Relaxed crystal structures

AgCdAsS3 (P4322), relaxed in HSE06:
{"group": "P4_322", "cell": {"a": 5.54, "c": 33.466}, "sites": [["Cd", "4c", 0.7577, 0.7577, 0.625], ["Cd", "4c", 0.2614, 0.2614, 0.625], ["Ag", "8d", 0.7489, 0.2618, 0.0322], ["As", "8d", 0.2557, 0.7503, 0.0496], ["S", "8d", 0.2163, 0.72, 0.1177], ["S", "8d", 0.2192, 0.1568, 0.0473], ["S", "8d", 0.6605, 0.714, 0.0483]]}

AgCdAsS3 (P4322), relaxed in r2SCAN:
{"group": "P4_322", "cell": {"a": 5.522, "c": 33.263}, "sites": [["Cd", "4c", 0.7613, 0.7613, 0.625], ["Cd", "4c", 0.2637, 0.2637, 0.625], ["Ag", "8d", 0.7459, 0.2576, 0.0335], ["As", "8d", 0.2552, 0.7501, 0.0493], ["S", "8d", 0.2177, 0.7207, 0.1186], ["S", "8d", 0.2193, 0.1596, 0.0465], ["S", "8d", 0.6632, 0.7143, 0.0476]]}

AgCdBr3 (R-3), relaxed in HSE06:
{"group": "R-3", "cell": {"a": 7.188, "c": 20.891}, "sites": [["Ag", "6c", 0, 0, 0.426], ["Cd", "6c", 0, 0, 0.1657], ["Br", "18f", 0.3315, 0.0314, 0.2438]]}

NaCdBr3 (R-3), relaxed in HSE06:
{"group": "R-3", "cell": {"a": 7.183, "c": 19.995}, "sites": [["Na", "6c", 0, 0, 0.3531], ["Cd", "6c", 0, 0, 0.1584], ["Br", "18f", 0.3202, 0.0226, 0.2462]]}

AgCdI3 (R-3), relaxed in HSE06:
{"group": "R-3", "cell": {"a": 7.644, "c": 22.926}, "sites": [["Ag", "6c", 0, 0, 0.4316], ["Cd", "6c", 0, 0, 0.1662], ["I", "18f", 0.3324, 0.0274, 0.2433]]}

Ag2Cd2P3S9 (C2), relaxed in HSE06:
{"group": "C2", "cell": {"a": 19.167, "b": 11.069, "c": 7.659, "beta": 107.15}, "sites": [["Cd", "2a", 0, 0.3333, 0], ["Cd", "2a", 0, 0.6731, 0], ["Cd", "4c", 0.3297, 0.6638, 0.0003], ["Ag", "4c", 0.3583, 0.3337, 0.2155], ["Ag", "4c", 0.6913, 0.3332, 0.2118], ["P", "4c", 0.0173, 0.006, 0.1536], ["P", "4c", 0.3539, -0.0019, 0.1512], ["P", "4c", 0.6823, -0.0031, 0.1559], ["S", "4c", 0.0813, 0.1542, 0.2249], ["S", "4c", 0.4233, 0.1394, 0.2382], ["S", "4c", 0.7533, 0.135, 0.2477], ["S", "4c", 0.927, 0.0242, 0.2392], ["S", "4c", 0.2652, 0.0193, 0.2422], ["S", "4c", 0.5883, 0.0056, 0.2257], ["S", "4c", 0.0671, 0.8463, 0.2458], ["S", "4c", 0.4087, 0.8406, 0.2233], ["S", "4c", 0.7333, 0.8371, 0.243]]}

Ag2Cd2P3S9 (C2/m), relaxed in HSE06:
{"group": "C2/m", "cell": {"a": 6.379, "b": 33.293, "c": 7.674, "beta": 106.73}, "sites": [["Cd", "4g", 0, 0.2231, 0], ["Cd", "4g", 0, 0.4445, 0], ["Ag", "8j", 0.0658, 0.1131, 0.2102], ["P", "4i", 0.0564, 0, 0.152], ["P", "8j", 0.0501, 0.332, 0.1532], ["S", "4i", 0.7805, 0, 0.2315], ["S", "8j", 0.2564, 0.0483, 0.233], ["S", "8j", 0.1938, 0.3855, 0.2449], ["S", "8j", 0.7794, 0.3245, 0.239], ["S", "8j", 0.2421, 0.2827, 0.2263]]}

Ag2Cd2P3S9 (C2), relaxed in HSE06:
{"group": "C2", "cell": {"a": 6.377, "b": 33.2, "c": 7.665, "beta": 106.72}, "sites": [["Cd", "2a", 0, 0.5556, 0], ["Cd", "2a", 0, 0.2202, 0], ["Cd", "2a", 0, 0.8855, 0], ["Cd", "2a", 0, 0.7762, 0], ["Ag", "4c", 0.0761, 0.1087, 0.2138], ["Ag", "4c", 0.0689, 0.4429, 0.2129], ["P", "4c", 0.0509, -0.0023, 0.1546], ["P", "4c", 0.0547, 0.3299, 0.1517], ["P", "4c", 0.0512, 0.6669, 0.1534], ["S", "4c", 0.2677, 0.0434, 0.2417], ["S", "4c", 0.2588, 0.3774, 0.2401], ["S", "4c", 0.2407, 0.7166, 0.2266], ["S", "4c", 0.7796, 0.0063, 0.2377], ["S", "4c", 0.7759, 0.3312, 0.2292], ["S", "4c", 0.78, 0.6727, 0.2396], ["S", "4c", 0.192, 0.9436, 0.2424], ["S", "4c", 0.2316, 0.2786, 0.2235], ["S", "4c", 0.2, 0.6136, 0.2436]]}

Ag2Cd2P3S9 (R32), relaxed in HSE06:
{"group": "R32", "cell": {"a": 11.061, "c": 23.352}, "sites": [["Cd", "3a", 0, 0, 0], ["Cd", "9d", 0.3408, 0, 0], ["Ag", "6c", 0, 0, 0.267], ["Ag", "6c", 0, 0, 0.3994], ["P", "18f", 0.6716, 0.999, 0.0481], ["S", "18f", 0.8758, 0.1102, 0.0704], ["S", "18f", 0.5897, 0.7983, 0.0753], ["S", "18f", 0.5512, 0.0771, 0.077]]}

Ag2MgCdI6 (R3), relaxed in HSE06:
{"group": "R3", "cell": {"a": 7.583, "c": 22.956}, "sites": [["Ag", "3a", 0, 0, 0.4316], ["Ag", "3a", 0, 0, 0.568], ["Cd", "3a", 0, 0, 0.1658], ["Mg", "3a", 0, 0, 0.8331], ["I", "9b", 0.3397, 0.034, 0.2417], ["I", "9b", 0.6745, 0.9733, 0.7573]]}

Ag2Mg3Cd2I12 (P2/m), relaxed in HSE06:
{"group": "P2/m", "cell": {"a": 7.421, "b": 12.981, "c": 7.989, "beta": 108.86}, "sites": [["Ag", "2m", 0.0731, 0, 0.2102], ["Mg", "1e", 0.5, 0.5, 0], ["Mg", "2i", 0, 0.34, 0], ["Cd", "2j", 0.5, 0.1714, 0], ["I", "2m", 0.7119, 0, 0.2384], ["I", "4o", 0.2522, 0.1872, 0.2288], ["I", "4o", 0.7483, 0.3401, 0.2188], ["I", "2n", 0.245, 0.5, 0.2172]]}
